Relaxed structures: GaAs0.375Sb0.625/In0.1875Al0.8125As0.8125Sb0.1875 on InP(001)

Each layer is strained to the substrate's lattice, and an alloy is one quasirandom cell.

A superlattice of the two layers (Al19As30Ga24In5Sb18), relaxed in r2SCAN:
96
Lattice="8.3226 0 0 0 8.3226 0 0 0 35.2818" pbc="T T T"
Ga 4.076 0.014 0.743
Ga 4.044 4.148 0.769
Ga 0.136 4.25 0.842
Ga 0.106 8.221 0.801
Sb 6.226 4.167 2.244
As 2.112 8.313 2.248
Sb 6.23 8.314 2.246
As 2.116 4.172 2.297
Ga 2.087 2.073 3.676
Ga 2.173 6.252 3.66
Ga 6.247 2.081 3.81
Ga 6.128 6.239 3.794
As 0.028 2.079 5.135
As 4.141 2.077 5.129
Sb 0.018 6.245 5.193
As 4.123 6.245 5.179
Ga 4.148 0.013 6.534
Ga 4.146 4.148 6.531
Ga 0.008 0.126 6.632
Ga 0.01 4.036 6.63
Sb 2.108 0.045 8.161
Sb 6.211 0.042 8.166
Sb 2.108 4.118 8.162
Sb 6.211 4.12 8.168
Ga 2.074 6.244 9.659
Ga 6.249 6.245 9.707
Ga 2.18 2.08 9.784
Ga 6.13 2.078 9.824
Sb 4.133 6.248 11.247
Sb 0.022 2.077 11.288
As 4.126 2.078 11.263
Sb 0.032 6.249 11.285
Ga 4.072 0.108 12.737
Ga 4.087 4.058 12.717
Ga 0.105 0.007 12.886
Ga 0.094 4.158 12.865
As 2.146 4.128 14.229
As 2.145 0.038 14.281
Sb 6.192 0.043 14.289
Sb 6.194 4.125 14.285
Ga 2.205 6.216 15.589
Ga 2.124 2.115 15.712
Ga 6.069 6.246 15.785
Ga 6.205 2.084 15.918
As 0.057 2.112 17.109
Sb 0.03 6.232 17.056
As 4.075 6.218 17.22
As 4.101 2.11 17.271
Al 4.039 8.305 18.572
In 0.137 0.084 18.729
Al 4.13 4.186 18.689
In 0.013 4.099 18.802
As 2.217 4.177 20.235
As 6.099 4.183 20.225
Sb 6.11 8.318 20.178
As 2.256 8.315 20.254
Al 2.253 2.101 21.566
Al 6.061 2.173 21.649
Al 2.144 6.229 21.632
Al 6.198 6.17 21.712
Sb 0.022 2.021 22.964
As 0.037 6.287 22.976
As 4.138 6.208 23.122
As 4.124 2.118 23.16
Al 0.112 8.217 24.506
Al 4.07 8.31 24.46
In 0.014 4.23 24.621
Al 4.141 4.176 24.566
As 2.114 8.301 25.978
Sb 6.229 8.305 25.967
As 2.206 4.172 26.062
As 6.116 4.174 26.057
Al 2.126 2.082 27.38
Al 2.136 6.233 27.399
Al 6.193 2.159 27.472
Al 6.182 6.16 27.492
As 0.025 2.12 28.688
As 0.024 6.201 28.688
As 4.13 2.096 28.893
As 4.128 6.223 28.889
In 0.077 8.322 30.22
Al 4.085 8.305 30.232
In 0.021 4.161 30.336
Al 4.139 4.179 30.316
As 2.196 4.179 31.812
As 6.13 4.19 31.811
As 2.189 8.295 31.779
Sb 6.157 8.305 31.834
Al 2.196 2.072 33.096
Al 6.112 2.196 33.25
Al 2.124 6.239 33.199
Al 6.22 6.14 33.342
Sb 0.049 2.096 34.624
As 4.093 2.096 34.647
As 0.065 6.213 34.619
As 4.114 6.226 34.673
